Relaxed structures: F-43m AlAs(110) on C2 BaTi2O5(10-1)

3 cells of AlAs(110) on 1 of BaTi2O5(10-1), with [1-10] along [010]; the film is strained by +2.2% and −2.2% in the plane and −0.4% along its normal. The learned potential PET-MAD placed the film on the substrate, for up to three pairs of terminations. DFT then relaxed up to 6 Å on each side of the interface, with the rest of the substrate held and the rest of the film rigid, and the same atoms of each slab alone.

The interface (27 Al, 27 As, 15 Ba, 75 O and 30 Ti atoms), relaxed in r2SCAN+rVV10:
174
Lattice="3.9172 0 0 0 17.3775 0 0 0 53.76" pbc="T T F"
O 0.073 0.146 6.727
O 2.093 15.557 7.546
O 1.999 10.411 7.648
Ti 3.818 15.978 7.903
Ti 0.028 1.39 7.973
O 1.991 1.862 8.005
O 1.991 7.493 8.2
Ba 1.997 12.821 8.21
Ti 1.998 9.161 8.812
O 3.871 0.004 9.175
O 0.033 3.143 9.153
O 0.096 14.669 9.283
Ba 0.021 6.356 9.37
O 0.037 9.169 9.441
Ti 1.982 3.021 9.652
O 0.049 11.978 9.666
O 2.007 4.58 10.688
O 1.998 10.141 10.81
Ti 0.074 10.519 10.787
Ba 1.938 16.492 10.818
O 1.97 1.849 10.899
O 2.047 13.602 10.929
Ti 3.847 13.428 10.978
O 1.989 7.333 11.082
O 0.035 11.919 12.205
O 0.065 5.65 12.293
Ti 1.854 5.734 12.28
O 0.014 0.026 12.383
Ti 2.014 8.616 12.366
O 0.042 9.119 12.374
O 0.069 14.714 12.46
Ba 3.914 2.747 12.563
O 1.989 7.284 13.571
Ti 0.032 16.192 13.604
O 1.993 10.225 13.733
O 2.002 4.535 13.851
Ba 1.969 13.223 13.851
O 1.993 16.222 13.968
O 1.989 1.785 14.131
Ti 0.032 10.255 14.097
Ba 0.003 6.37 15.182
O 0.051 11.76 15.22
Ti 2.005 0.435 15.326
O 0.022 9.047 15.335
O 0.038 17.337 15.312
Ti 1.871 3.337 15.372
O 0.059 3.386 15.407
O 0.028 14.571 15.457
O 1.987 1.675 16.697
O 2.018 12.861 16.748
O 1.981 7.199 16.82
Ti 3.829 12.91 16.782
Ti 0.046 15.811 16.828
O 1.997 16.287 16.842
O 2.009 4.486 16.935
Ba 1.961 9.876 16.972
O 0.03 14.461 18.024
Ti 1.99 5.991 18.057
O 0.035 0.025 18.186
Ba 0.01 3.023 18.304
O 0.044 11.712 18.304
O 0.035 6.021 18.421
Ti 1.99 0.055 18.55
O 0.03 8.962 18.584
Ba 1.961 13.547 19.635
O 2.009 1.56 19.672
O 1.997 7.136 19.765
Ti 0.046 7.613 19.779
Ti 3.829 10.514 19.825
O 1.981 16.224 19.788
O 1.987 4.371 19.91
O 2.018 10.563 19.86
O 0.028 8.853 21.15
O 0.059 2.66 21.201
Ti 1.871 2.709 21.235
Ti 2.005 5.611 21.281
O 0.038 6.087 21.295
O 0.022 14.377 21.272
O 0.051 11.664 21.388
Ba 0.003 17.053 21.425
O 1.989 4.261 22.477
Ti 0.032 13.168 22.51
O 1.993 7.202 22.639
O 2.002 1.512 22.756
Ba 1.969 10.2 22.756
O 1.993 13.199 22.874
Ti 0.032 7.232 23.003
O 1.989 16.139 23.036
Ba 0.019 3.31 24.039
O 0.044 8.726 24.13
O 0.019 6.017 24.222
O 0.037 14.294 24.244
Ti 2.004 14.801 24.236
Ti 1.876 0.316 24.323
O 0.078 0.395 24.338
O 0.019 11.512 24.409
O 1.997 16.086 25.526
Ti 3.801 9.946 25.641
O 2.007 4.176 25.65
O 2.01 9.819 25.678
Ba 1.945 6.844 25.818
Ti 0.05 12.826 25.806
O 1.992 13.276 25.824
O 2.038 1.447 25.951
Ti 2.041 3.054 26.938
O 0.008 11.415 26.963
O 0.031 8.685 27.218
O 0.033 14.193 27.206
Ba 0.029 17.123 27.212
O 0.094 2.964 27.403
O 3.892 5.945 27.466
Ti 1.994 14.228 27.739
O 1.99 15.856 28.267
O 2.04 4.212 28.567
Ti 3.837 7.453 28.603
Ba 1.917 10.487 28.552
Ti 0.201 4.566 28.743
O 1.972 7.509 28.856
O 1.982 13.045 29.137
O 0.36 5.973 29.974
Al 1.653 7.229 30.735
Al 1.976 13.708 30.829
As 0.018 15.103 30.825
As 3.902 2.907 30.862
As 3.747 8.887 30.872
Al 1.944 1.71 31.499
As 1.96 11.868 32.661
Al 0.012 4.485 32.849
As 1.97 5.935 32.817
Al 0.002 10.388 32.807
Al 0.008 16.006 32.98
As 1.965 0.073 33.166
Al 1.967 7.415 34.839
As 0.009 8.907 34.821
Al 1.955 13.134 34.817
As 3.912 3.11 34.887
Al 1.954 1.671 34.983
As 3.914 14.588 34.953
As 1.96 0.177 36.88
Al 0.001 4.507 36.88
As 1.96 5.97 36.88
Al 0.001 10.3 36.88
As 1.96 11.762 36.88
Al 0.001 16.092 36.88
Al 1.959 1.611 38.876
As 0.002 3.074 38.876
Al 1.959 7.403 38.876
As 0.002 8.866 38.876
Al 1.959 13.196 38.876
As 0.002 14.659 38.876
As 1.96 0.177 40.872
Al 0.001 4.507 40.872
As 1.96 5.97 40.872
Al 0.001 10.3 40.872
As 1.96 11.762 40.872
Al 0.001 16.092 40.872
Al 1.963 1.629 42.847
Al 1.963 7.421 42.847
Al 1.963 13.213 42.847
As 0.005 3.104 42.887
As 0.005 8.896 42.887
As 0.005 14.689 42.887
As 1.966 0.167 44.84
As 1.966 5.96 44.84
As 1.966 11.752 44.84
Al 0.009 4.493 44.957
Al 0.009 10.286 44.957
Al 0.009 16.078 44.957
Al 1.962 2.048 46.363
Al 1.962 7.841 46.363
Al 1.962 13.633 46.363
As 0.005 3.233 47.064
As 0.005 9.025 47.064
As 0.005 14.818 47.064

The strained slab of F-43m AlAs(110) alone (27 Al and 27 As atoms), relaxed in r2SCAN+rVV10:
54
Lattice="3.9172 0 0 0 17.3775 0 0 0 30.24" pbc="T T F"
As 0.005 3.227 6.921
As 0.005 9.019 6.921
As 0.005 14.812 6.921
Al 1.964 2.03 7.619
Al 1.963 7.823 7.618
Al 1.964 13.616 7.619
Al 0.006 4.479 9.038
Al 0.005 10.272 9.038
Al 0.006 16.064 9.039
As 1.965 0.156 9.146
As 1.964 5.948 9.145
As 1.964 11.74 9.145
Al 1.964 1.612 11.146
As 0.006 3.089 11.104
Al 1.964 7.404 11.145
As 0.005 8.882 11.104
Al 1.964 13.197 11.146
As 0.006 14.674 11.104
As 1.964 0.167 13.121
Al 0.004 4.497 13.121
As 1.964 5.96 13.121
Al 0.004 10.29 13.121
As 1.964 11.752 13.121
Al 0.004 16.082 13.121
Al 1.962 1.601 15.117
As 0.005 3.064 15.118
Al 1.962 7.393 15.117
As 0.005 8.856 15.118
Al 1.962 13.186 15.117
As 0.005 14.649 15.118
As 1.964 0.167 17.114
Al 0.004 4.497 17.114
As 1.964 5.96 17.114
Al 0.004 10.29 17.114
As 1.964 11.752 17.114
Al 0.004 16.082 17.114
Al 1.966 1.619 19.088
As 0.008 3.094 19.128
Al 1.966 7.411 19.088
As 0.008 8.886 19.128
Al 1.966 13.204 19.088
As 0.008 14.679 19.128
As 1.97 0.157 21.082
As 1.97 5.95 21.082
As 1.97 11.742 21.082
Al 0.012 4.483 21.198
Al 0.012 10.276 21.198
Al 0.012 16.068 21.198
Al 1.965 2.038 22.605
Al 1.965 7.831 22.605
Al 1.965 13.623 22.605
As 0.008 3.223 23.305
As 0.008 9.015 23.305
As 0.008 14.808 23.305

The interface (27 Al, 27 As, 15 Ba, 75 O and 30 Ti atoms), relaxed in r2SCAN+rVV10:
174
Lattice="3.9172 0 0 0 17.3775 0 0 0 53.76" pbc="T T F"
O 0.038 12.363 7.223
O 0.03 3.427 7.259
Ti 1.995 12.001 7.473
O 0.03 0.455 7.754
Ba 0.008 5.756 7.909
O 1.989 10.566 8.306
Ti 0.034 2.125 8.388
O 1.995 13.441 8.665
Ba 1.982 16.753 8.927
O 1.991 2.061 8.996
O 1.995 7.57 9.165
Ti 0.035 13.365 9.188
O 1.985 4.86 9.281
Ba 0.012 9.345 10.115
O 0.053 14.831 10.185
O 0.027 12.117 10.341
O 0.035 2.97 10.414
Ti 2.007 3.447 10.443
O 0.045 6.39 10.623
Ti 1.905 6.406 10.555
O 0.028 0.16 10.665
O 2.028 15.816 11.838
Ti 0.055 1.494 11.923
O 1.99 4.621 11.874
O 1.984 10.168 11.857
Ti 3.81 16.001 11.89
O 1.996 1.895 11.954
O 2 7.479 12.162
Ba 1.963 12.906 12.159
O 0.03 0.107 13.134
Ti 1.99 9.014 13.167
O 0.035 3.047 13.296
Ba 0.01 6.046 13.414
O 0.044 14.735 13.414
O 0.035 9.044 13.532
Ti 1.99 3.078 13.66
O 0.03 11.985 13.694
Ba 1.961 16.57 14.745
O 2.009 4.583 14.783
O 1.981 1.869 14.898
O 1.997 10.159 14.876
Ti 0.046 10.636 14.889
Ti 3.829 13.537 14.935
O 1.987 7.394 15.021
O 2.018 13.586 14.97
O 0.059 5.683 16.311
Ti 1.871 5.732 16.345
O 0.028 11.876 16.26
O 0.022 0.022 16.383
Ti 2.005 8.634 16.391
O 0.038 9.11 16.405
Ba 0.003 2.699 16.535
O 0.051 14.687 16.498
O 1.989 7.284 17.587
Ti 0.032 16.192 17.62
O 1.993 10.225 17.749
O 2.002 4.535 17.867
Ba 1.969 13.223 17.867
O 1.993 16.222 17.984
O 1.989 1.785 18.147
Ti 0.032 10.255 18.113
Ba 0.003 6.37 19.198
O 0.051 11.76 19.235
Ti 2.005 0.435 19.342
O 0.038 17.337 19.328
Ti 1.871 3.337 19.388
O 0.059 3.386 19.423
O 0.022 9.047 19.351
O 0.028 14.571 19.473
O 1.987 1.675 20.713
O 1.981 7.199 20.835
O 2.018 12.861 20.764
Ti 3.829 12.91 20.798
Ti 0.046 15.811 20.844
O 1.997 16.287 20.858
O 2.009 4.486 20.951
Ba 1.961 9.876 20.988
O 0.03 14.461 22.04
Ti 1.99 5.991 22.073
O 0.035 0.025 22.202
Ba 0.01 3.023 22.32
O 0.044 11.712 22.32
O 0.035 6.021 22.437
Ti 1.99 0.055 22.566
O 0.03 8.962 22.6
O 2.009 1.56 23.688
Ba 1.961 13.547 23.651
O 1.997 7.136 23.781
Ti 0.046 7.613 23.795
Ti 3.829 10.514 23.841
O 1.981 16.224 23.804
O 1.979 4.358 23.948
O 2.036 10.593 23.88
O 0.04 8.885 25.096
O 0.043 2.663 25.207
Ti 1.839 2.721 25.208
Ti 1.989 5.604 25.329
O 0.053 14.365 25.288
O 0.023 6.077 25.418
Ba 3.891 17.022 25.384
O 0.086 11.669 25.469
O 1.945 4.231 26.505
Ti 0.095 13.22 26.567
O 1.99 1.512 26.725
Ba 2.032 10.161 26.74
O 1.98 6.968 26.811
O 2.069 13.184 27.005
O 1.899 16.152 27.021
Ti 3.912 6.944 27.273
O 0.091 8.633 27.868
Ba 3.856 3.196 28.024
Ti 1.853 0.215 28.139
O 0.091 14.429 28.161
Ti 2.183 14.732 28.348
O 3.91 0.4 28.372
O 3.715 5.784 28.654
O 0.294 11.293 28.746
Ti 0.117 9.556 29.506
O 2.329 16.288 29.51
O 2.298 9.754 29.589
Al 3.586 0.166 30.282
Al 0.02 12.192 30.252
As 1.739 1.798 30.393
Al 3.39 6.154 30.407
As 1.97 13.472 30.571
As 1.389 7.468 30.725
As 3.612 4.59 32.315
As 3.831 10.517 32.278
Al 1.683 3.14 32.392
As 3.879 16.311 32.404
Al 1.847 9.029 32.498
Al 1.928 14.887 32.505
Al 3.768 6.078 34.331
Al 3.766 0.337 34.395
As 1.793 1.782 34.417
As 1.822 7.554 34.439
Al 3.819 11.909 34.361
As 1.858 13.36 34.412
Al 1.823 3.221 36.383
As 3.783 4.684 36.383
Al 1.823 9.013 36.383
As 3.783 10.476 36.383
Al 1.823 14.806 36.383
As 3.783 16.269 36.383
Al 3.781 0.325 38.38
As 1.824 1.788 38.38
Al 3.781 6.117 38.38
As 1.824 7.58 38.38
Al 3.781 11.91 38.38
As 1.824 13.373 38.38
Al 1.823 3.221 40.376
As 3.783 4.684 40.376
Al 1.823 9.013 40.376
As 3.783 10.476 40.376
Al 1.823 14.806 40.376
As 3.783 16.269 40.376
Al 3.785 0.343 42.35
As 1.827 1.818 42.391
Al 3.785 6.135 42.35
As 1.827 7.61 42.391
Al 3.785 11.928 42.35
As 1.827 13.403 42.391
As 3.789 4.674 44.344
As 3.789 10.466 44.344
As 3.789 16.259 44.344
Al 1.831 3.207 44.46
Al 1.831 9 44.46
Al 1.831 14.792 44.46
Al 3.784 0.762 45.867
Al 3.784 6.555 45.867
Al 3.784 12.347 45.867
As 1.827 1.947 46.567
As 1.827 7.739 46.567
As 1.827 13.532 46.567

The interface (27 Al, 27 As, 15 Ba, 75 O and 30 Ti atoms), relaxed in r2SCAN+rVV10:
174
Lattice="3.9172 0 0 0 17.3775 0 0 0 53.76" pbc="T T F"
O 0.098 6.058 6.53
O 0.053 0.104 6.803
Ti 1.947 6.056 6.97
O 2.076 15.549 7.663
O 1.993 10.419 7.828
Ti 3.826 16.033 7.946
O 1.986 1.82 8.046
Ti 0.029 1.427 8.064
O 1.995 7.51 8.104
O 1.99 4.814 8.176
Ba 1.979 12.902 8.368
Ti 1.995 9.185 8.964
O 3.883 0.011 9.242
O 0.028 3.038 9.267
O 0.077 14.66 9.439
O 0.035 9.151 9.52
Ti 1.986 3.111 9.633
Ba 0.007 6.177 9.651
O 0.035 11.989 9.77
O 1.975 1.896 10.891
O 2.011 4.546 10.915
O 1.995 10.161 10.873
Ti 0.054 10.58 10.934
Ba 1.947 16.588 10.877
Ti 3.84 13.51 11.042
O 2.032 13.584 11.042
O 1.985 7.373 11.15
O 0.028 11.876 12.331
O 0.059 5.683 12.381
Ti 1.871 5.732 12.416
O 0.022 0.022 12.453
Ti 2.005 8.634 12.462
O 0.038 9.11 12.476
Ba 0.003 2.699 12.606
O 0.051 14.687 12.569
O 1.989 7.284 13.657
Ti 0.032 16.192 13.691
O 1.993 10.225 13.82
O 2.002 4.535 13.937
Ba 1.969 13.223 13.937
O 1.993 16.222 14.055
O 1.989 1.785 14.217
Ti 0.032 10.255 14.184
Ba 0.003 6.37 15.269
O 0.051 11.76 15.306
Ti 2.005 0.435 15.413
O 0.022 9.047 15.421
O 0.038 17.337 15.399
Ti 1.871 3.337 15.459
O 0.059 3.386 15.493
O 0.028 14.571 15.544
O 1.987 1.675 16.784
O 2.018 12.861 16.834
O 1.981 7.199 16.906
Ti 3.829 12.91 16.869
Ti 0.046 15.811 16.915
O 1.997 16.287 16.928
O 2.009 4.486 17.021
Ba 1.961 9.876 17.059
Ti 1.99 5.991 18.144
O 0.03 14.461 18.11
O 0.035 0.025 18.272
Ba 0.01 3.023 18.39
O 0.044 11.712 18.39
O 0.035 6.021 18.508
Ti 1.99 0.055 18.637
O 0.03 8.962 18.67
Ba 1.961 13.547 19.722
O 2.009 1.56 19.759
O 1.997 7.136 19.852
Ti 0.046 7.613 19.866
Ti 3.829 10.514 19.912
O 2.018 10.563 19.946
O 1.981 16.224 19.874
O 1.987 4.371 19.997
O 0.028 8.853 21.236
O 0.059 2.66 21.287
Ti 1.871 2.709 21.322
Ti 2.005 5.611 21.368
O 0.038 6.087 21.381
O 0.022 14.377 21.359
O 0.051 11.664 21.474
Ba 0.003 17.053 21.511
O 1.989 4.261 22.563
Ti 0.032 13.168 22.596
O 1.993 7.202 22.725
O 2.002 1.512 22.843
Ba 1.969 10.2 22.843
O 1.993 13.199 22.961
Ti 0.032 7.232 23.09
O 1.989 16.139 23.123
Ba 0.004 3.356 24.11
O 0.038 8.776 24.101
O 0.035 14.339 24.321
Ti 2.003 14.763 24.326
Ti 1.865 0.274 24.36
O 0.066 0.405 24.41
O 0.026 6.072 24.387
O 0.033 11.633 24.419
O 2.002 9.879 25.636
O 1.986 16.076 25.605
Ti 3.875 9.848 25.694
O 1.978 4.113 25.83
Ti 0.039 12.791 25.846
O 1.991 13.301 25.91
O 2.003 1.373 26.056
Ba 1.975 6.84 26.122
Ti 1.985 2.906 27.035
O 0.026 11.405 27.018
O 0.034 8.697 27.097
Ba 0.018 17.026 27.215
O 0.029 14.206 27.326
O 0.028 2.815 27.513
O 0.023 5.722 27.766
Ti 1.986 14.228 27.856
Ba 1.966 10.282 28.334
O 1.984 15.844 28.436
Ti 0.026 4.346 28.713
O 1.986 3.905 28.827
O 1.983 13.09 29.277
As 0.025 17.099 30.854
As 0.021 11.146 31.032
Al 1.98 12.617 30.953
As 0.027 5.535 31.115
Al 1.983 0.869 31.573
Al 1.985 6.771 31.695
As 1.982 14.228 32.913
Al 0.024 15.704 32.923
Al 0.026 4.113 33.148
Al 0.025 10.035 33.108
As 1.984 2.692 33.154
As 1.983 8.555 33.237
Al 1.984 12.898 35.018
As 0.025 17.101 35.032
Al 1.984 1.191 35.141
As 0.025 5.575 35.111
As 0.025 11.417 35.126
Al 1.984 7.032 35.152
As 1.984 2.687 37.093
Al 0.024 4.15 37.093
As 1.984 8.48 37.093
Al 0.024 9.943 37.093
As 1.984 14.272 37.093
Al 0.024 15.735 37.093
Al 1.983 1.254 39.089
As 0.025 5.583 39.089
Al 1.983 7.046 39.089
As 0.025 11.376 39.089
Al 1.983 12.839 39.089
As 0.025 17.169 39.089
As 1.984 2.687 41.085
Al 0.024 4.15 41.085
As 1.984 8.48 41.085
Al 0.024 9.943 41.085
As 1.984 14.272 41.085
Al 0.024 15.735 41.085
Al 1.986 1.236 43.06
As 0.028 5.553 43.1
Al 1.986 7.029 43.06
As 0.028 11.346 43.1
Al 1.986 12.821 43.06
As 0.028 17.138 43.1
As 1.99 2.697 45.053
As 1.99 8.49 45.053
As 1.99 14.282 45.053
Al 0.032 4.164 45.17
Al 0.032 9.956 45.17
Al 0.032 15.749 45.17
Al 1.986 0.816 46.576
Al 1.986 6.609 46.576
Al 1.986 12.401 46.576
As 0.028 5.424 47.277
As 0.028 11.217 47.277
As 0.028 17.009 47.277
